Relaxed structures from a DFT study of NH2 adsorbed on Mo(110)

They can include metastable forms and reference structures, such as a clean host or a free molecule. Learned potentials proposed many of the starting structures, and made any amorphous part.

A slab (H2Mo64N), relaxed in rev-vdW-DF2 with the first 32 atoms held:
67
Lattice="10.9074 0 0 -3.6358 10.2836 0 0 0 22.5" pbc="T T F"
Mo 0 0 6
Mo 2.727 0 6
Mo 5.454 0 6
Mo 8.181 0 6
Mo -0.909 2.571 6
Mo 1.818 2.571 6
Mo 4.545 2.571 6
Mo 7.272 2.571 6
Mo -1.818 5.142 6
Mo 0.909 5.142 6
Mo 3.636 5.142 6
Mo 6.363 5.142 6
Mo -2.727 7.713 6
Mo 0 7.713 6
Mo 2.727 7.713 6
Mo 5.454 7.713 6
Mo 0.909 1.285 8.226
Mo 3.636 1.285 8.226
Mo 6.363 1.285 8.226
Mo 9.089 1.285 8.226
Mo 0 3.856 8.226
Mo 2.727 3.856 8.226
Mo 5.454 3.856 8.226
Mo 8.181 3.856 8.226
Mo -0.909 6.427 8.226
Mo 1.818 6.427 8.226
Mo 4.545 6.427 8.226
Mo 7.272 6.427 8.226
Mo -1.818 8.998 8.226
Mo 0.909 8.998 8.226
Mo 3.636 8.998 8.226
Mo 6.363 8.998 8.226
Mo 3.634 5.144 10.449
Mo 2.729 7.711 10.449
Mo 2.714 0.002 10.457
Mo 5.445 0.012 10.478
Mo 8.175 0.008 10.462
Mo 10.905 0.003 10.463
Mo -0.907 2.568 10.463
Mo 1.824 2.563 10.462
Mo 4.554 2.559 10.478
Mo 7.285 2.569 10.457
Mo -1.817 5.142 10.463
Mo 0.909 5.138 10.46
Mo 6.363 5.143 10.467
Mo -2.728 7.713 10.463
Mo 0 7.712 10.467
Mo 5.454 7.716 10.46
Mo 0.945 1.279 12.601
Mo 9.054 1.292 12.601
Mo 8.2 3.848 12.604
Mo -0.005 3.857 12.595
Mo 2.734 3.866 12.595
Mo 5.464 3.915 12.556
Mo -0.923 6.425 12.602
Mo 1.831 6.408 12.599
Mo 4.532 6.447 12.599
Mo 7.285 6.429 12.602
Mo 0.899 8.94 12.556
Mo -1.838 9.006 12.604
Mo 3.628 8.989 12.595
Mo 6.368 8.997 12.595
Mo 6.38 1.24 12.689
Mo 3.618 1.331 12.689
N 4.998 1.284 14.362
H 5.049 0.459 14.968
H 4.947 2.109 14.969

A slab (H2Mo64N), relaxed in rev-vdW-DF2 with the first 32 atoms held:
67
Lattice="10.9074 0 0 -3.6358 10.2836 0 0 0 22.5" pbc="T T F"
Mo 0 0 6
Mo 2.727 0 6
Mo 5.454 0 6
Mo 8.181 0 6
Mo -0.909 2.571 6
Mo 1.818 2.571 6
Mo 4.545 2.571 6
Mo 7.272 2.571 6
Mo -1.818 5.142 6
Mo 0.909 5.142 6
Mo 3.636 5.142 6
Mo 6.363 5.142 6
Mo -2.727 7.713 6
Mo 0 7.713 6
Mo 2.727 7.713 6
Mo 5.454 7.713 6
Mo 0.909 1.285 8.226
Mo 3.636 1.285 8.226
Mo 6.363 1.285 8.226
Mo 9.089 1.285 8.226
Mo 0 3.856 8.226
Mo 2.727 3.856 8.226
Mo 5.454 3.856 8.226
Mo 8.181 3.856 8.226
Mo -0.909 6.427 8.226
Mo 1.818 6.427 8.226
Mo 4.545 6.427 8.226
Mo 7.272 6.427 8.226
Mo -1.818 8.998 8.226
Mo 0.909 8.998 8.226
Mo 3.636 8.998 8.226
Mo 6.363 8.998 8.226
Mo 1.821 2.57 10.449
Mo 4.543 2.573 10.449
Mo 2.724 -0.001 10.46
Mo 5.453 0 10.467
Mo 10.898 0.003 10.462
Mo 7.286 2.566 10.478
Mo 9.984 2.576 10.478
Mo 0.91 5.142 10.467
Mo 3.64 5.143 10.46
Mo 6.372 5.139 10.462
Mo 9.084 5.154 10.457
Mo 0 7.714 10.463
Mo 2.727 7.712 10.463
Mo 5.457 7.712 10.463
Mo 8.177 7.714 10.463
Mo 4.551 10.272 10.457
Mo 0.916 1.296 12.595
Mo 3.613 1.291 12.599
Mo 6.312 1.257 12.556
Mo 5.447 3.847 12.595
Mo 0.052 3.886 12.556
Mo 2.751 3.851 12.599
Mo -0.923 6.444 12.604
Mo 1.816 6.441 12.602
Mo 4.543 6.432 12.595
Mo 7.29 6.396 12.601
Mo -1.815 8.994 12.595
Mo 0.912 8.985 12.602
Mo 3.651 8.983 12.604
Mo 6.345 9.03 12.601
Mo 9.14 1.284 12.689
Mo 8.132 3.858 12.689
N 8.635 2.571 14.362
H 7.84 2.344 14.968
H 9.429 2.798 14.971

A slab (H2Mo64N), relaxed in rev-vdW-DF2 with the first 32 atoms held:
67
Lattice="10.9074 0 0 -3.6358 10.2836 0 0 0 22.5" pbc="T T F"
Mo 0 0 6
Mo 2.727 0 6
Mo 5.454 0 6
Mo 8.181 0 6
Mo -0.909 2.571 6
Mo 1.818 2.571 6
Mo 4.545 2.571 6
Mo 7.272 2.571 6
Mo -1.818 5.142 6
Mo 0.909 5.142 6
Mo 3.636 5.142 6
Mo 6.363 5.142 6
Mo -2.727 7.713 6
Mo 0 7.713 6
Mo 2.727 7.713 6
Mo 5.454 7.713 6
Mo 0.909 1.285 8.226
Mo 3.636 1.285 8.226
Mo 6.363 1.285 8.226
Mo 9.089 1.285 8.226
Mo 0 3.856 8.226
Mo 2.727 3.856 8.226
Mo 5.454 3.856 8.226
Mo 8.181 3.856 8.226
Mo -0.909 6.427 8.226
Mo 1.818 6.427 8.226
Mo 4.545 6.427 8.226
Mo 7.272 6.427 8.226
Mo -1.818 8.998 8.226
Mo 0.909 8.998 8.226
Mo 3.636 8.998 8.226
Mo 6.363 8.998 8.226
Mo 1.818 2.572 10.449
Mo 3.636 5.142 10.448
Mo 0.001 0.001 10.463
Mo 5.452 0.001 10.459
Mo 8.179 0.001 10.463
Mo 4.525 2.585 10.472
Mo 7.27 2.572 10.459
Mo 9.995 2.573 10.466
Mo -1.816 5.141 10.459
Mo 0.928 5.128 10.472
Mo 6.366 5.14 10.466
Mo -2.725 7.712 10.464
Mo 0.002 7.712 10.459
Mo 2.724 7.715 10.466
Mo 5.453 7.712 10.463
Mo -0.906 10.281 10.466
Mo 0.89 1.257 12.578
Mo 3.625 1.276 12.584
Mo 6.371 1.279 12.595
Mo 9.075 1.285 12.606
Mo -0.005 3.842 12.583
Mo 5.459 3.87 12.583
Mo 8.181 3.856 12.598
Mo -0.916 6.433 12.595
Mo 1.83 6.435 12.583
Mo 7.286 6.427 12.606
Mo 4.564 6.454 12.578
Mo -1.813 8.985 12.607
Mo 0.908 8.998 12.598
Mo 3.631 9.011 12.606
Mo 6.363 8.998 12.599
Mo 2.728 3.855 12.791
N 2.748 3.841 14.772
H 2.271 3.151 15.357
H 3.238 4.518 15.36
